Relaxed surfaces of Co3Ga2Ge2 (Immm)

Miller indices refer to the conventional cell with roughly a = 3.9 Å, b = 4.1 Å, c = 11.6 Å. A slab's termination, or an adsorbate's site, needn't be the most stable one. Unless it was free, the lattice is the bulk crystal's, which may come from another functional.

A (101) slab (9 Co, 6 Ga and 6 Ge atoms, net moment 4.8 μB), relaxed in r2SCAN:
21
Lattice="4.0594 0 0 -2.0297 6.0084 0 0 0 24.2771" pbc="T T F"
Ge 0 2.046 7.021
Co 2.03 3.396 7.54
Ga 0 4.796 7.768
Co 2.03 5.986 8.427
Ga 2.03 1.254 8.779
Co 0 2.549 9.406
Ge 2.03 3.995 9.789
Ge 0 0.649 10.71
Co 2.03 2.157 11.294
Ga 0 3.464 11.718
Co 2.03 4.712 12.139
Ga 0 5.959 12.559
Co 0 1.258 12.983
Ge 2.03 2.766 13.567
Ge 2.03 5.428 14.488
Co 2.03 0.867 14.872
Ga 0 2.161 15.498
Co 2.03 3.438 15.85
Ga 0 4.627 16.51
Co 0 0.019 16.737
Ge 2.03 1.369 17.256

A (011) slab (9 Co, 6 Ga and 6 Ge atoms, net moment 3.3 μB), relaxed in r2SCAN:
21
Lattice="3.9472 0 0 1.9736 6.0271 0 0 0 24.5944" pbc="T T F"
Ga 1.974 5.313 7.023
Co 3.947 3.944 7.74
Ge 1.974 2.657 7.798
Co 3.947 1.388 8.381
Ge 1.974 0.042 8.875
Co 1.974 4.862 9.516
Ga 3.947 3.297 9.961
Ga 3.947 0.829 10.787
Co 3.947 5.306 11.422
Ge 1.974 4.071 11.852
Co 3.947 2.734 12.297
Ge 1.974 1.398 12.743
Co 3.947 0.163 13.173
Ga 3.947 4.639 13.807
Ga 3.947 2.171 14.634
Co 1.974 0.606 15.078
Ge 1.974 5.427 15.719
Co 3.947 4.08 16.213
Ge 1.974 2.811 16.797
Co 3.947 1.525 16.854
Ga 1.974 0.155 17.571

A (010) slab (18 Co, 12 Ga and 12 Ge atoms, net moment 7.7 μB), relaxed in r2SCAN:
42
Lattice="3.9472 0 0 0 11.3501 0 0 0 24.1685" pbc="T T F"
Ge 1.974 1.453 6.797
Ge 1.974 9.897 6.797
Co 0 0 6.934
Ga 1.974 4.204 6.895
Ga 1.974 7.146 6.895
Co 0 2.608 7.188
Co 0 8.742 7.188
Ge 0 4.258 8.917
Co 1.974 5.675 8.929
Ge 0 7.092 8.917
Ga 0 1.3 9.082
Ga 0 10.05 9.082
Co 1.974 2.942 9.151
Co 1.974 8.408 9.151
Ga 1.974 4.373 11.028
Ga 1.974 6.977 11.028
Co 0 0 11.101
Ge 1.974 1.409 11.103
Co 0 2.715 11.112
Co 0 8.635 11.112
Ge 1.974 9.942 11.103
Ga 0 1.302 13.141
Co 1.974 2.96 13.057
Ge 0 4.266 13.066
Co 1.974 5.675 13.068
Ge 0 7.084 13.066
Co 1.974 8.39 13.057
Ga 0 10.048 13.141
Co 0 2.733 15.017
Co 0 8.617 15.017
Ga 1.974 4.375 15.086
Ga 1.974 6.975 15.086
Co 0 0 15.24
Ge 1.974 1.417 15.251
Ge 1.974 9.933 15.251
Co 1.974 3.067 16.981
Co 1.974 8.283 16.981
Co 1.974 5.675 17.235
Ga 0 1.471 17.273
Ga 0 9.879 17.273
Ge 0 4.222 17.372
Ge 0 7.128 17.372

A (100) slab (18 Co, 12 Ga and 12 Ge atoms, net moment 10.3 μB), relaxed in r2SCAN:
42
Lattice="4.0594 0 0 0 11.3501 0 0 0 23.888" pbc="T T F"
Ga 0 4.335 6.826
Ga 0 7.015 6.826
Ge 0 1.56 6.913
Ge 0 9.79 6.913
Co 2.03 2.961 7.068
Co 2.03 5.675 7.124
Co 2.03 8.389 7.068
Co 0 0 8.915
Ga 2.03 1.323 8.866
Ga 2.03 10.027 8.866
Ge 2.03 4.234 8.988
Ge 2.03 7.116 8.988
Co 0 2.724 9.076
Co 0 8.626 9.076
Ge 0 1.384 10.933
Ge 0 9.966 10.933
Co 2.03 2.976 10.987
Ga 0 4.355 10.984
Co 2.03 5.675 10.989
Ga 0 6.995 10.984
Co 2.03 8.374 10.987
Co 0 0 12.899
Ga 2.03 1.32 12.904
Co 0 2.699 12.901
Co 0 8.651 12.901
Ga 2.03 10.03 12.904
Ge 2.03 4.291 12.955
Ge 2.03 7.059 12.955
Co 2.03 2.951 14.812
Co 2.03 8.399 14.812
Ge 0 1.441 14.9
Ge 0 9.909 14.9
Ga 0 4.352 15.022
Co 2.03 5.675 14.973
Ga 0 6.998 15.022
Co 0 0 16.764
Co 0 2.714 16.82
Co 0 8.636 16.82
Ge 2.03 4.115 16.975
Ge 2.03 7.235 16.975
Ga 2.03 1.34 17.062
Ga 2.03 10.01 17.062

A (114) slab (18 Co, 12 Ga and 12 Ge atoms, net moment 8.8 μB), relaxed in r2SCAN:
42
Lattice="5.6621 0 0 2.6724 8.015 0 0 0 24.206" pbc="T T F"
Ge 4.322 3.983 6.938
Ga 4.167 7.967 6.915
Ge 6.918 7.967 7.024
Co 5.681 1.814 7.102
Ga 6.97 3.982 7.109
Co 2.903 2.145 7.204
Co 5.536 5.988 7.181
Ga 7.049 5.954 8.993
Ge 1.498 1.952 9.085
Ga 4.309 2.08 9.144
Co 2.811 4.004 9.138
Ge 4.191 6.012 9.063
Co 5.602 7.956 9.098
Co 0.082 0.056 9.245
Ga 4.282 3.958 11.039
Co 2.83 5.936 11.013
Ge 4.352 0.025 11.121
Co 5.743 2.029 11.091
Ge 1.447 4.02 11.083
Ga 1.527 0.071 11.19
Co 5.655 6.101 11.19
Ga 1.542 1.97 13.016
Co 5.748 3.956 13.016
Co 2.988 0.012 13.115
Ge 4.38 2.017 13.085
Ge 4.295 6.036 13.123
Co 2.912 4.121 13.193
Ga 7.121 6.098 13.167
Co 2.987 1.985 14.961
Ge 1.571 0.089 15.121
Co 5.802 2.1 15.108
Ge 1.551 4.045 15.143
Co 2.931 6.052 15.068
Ga 7.095 7.977 15.062
Ga 4.354 4.103 15.213
Co 5.868 4.068 17.025
Co 2.838 7.911 17.002
Co 3.05 0.227 17.104
Ga 4.433 6.074 17.097
Ge 4.485 2.089 17.182
Ga 1.575 2.09 17.291
Ge 7.081 6.073 17.268
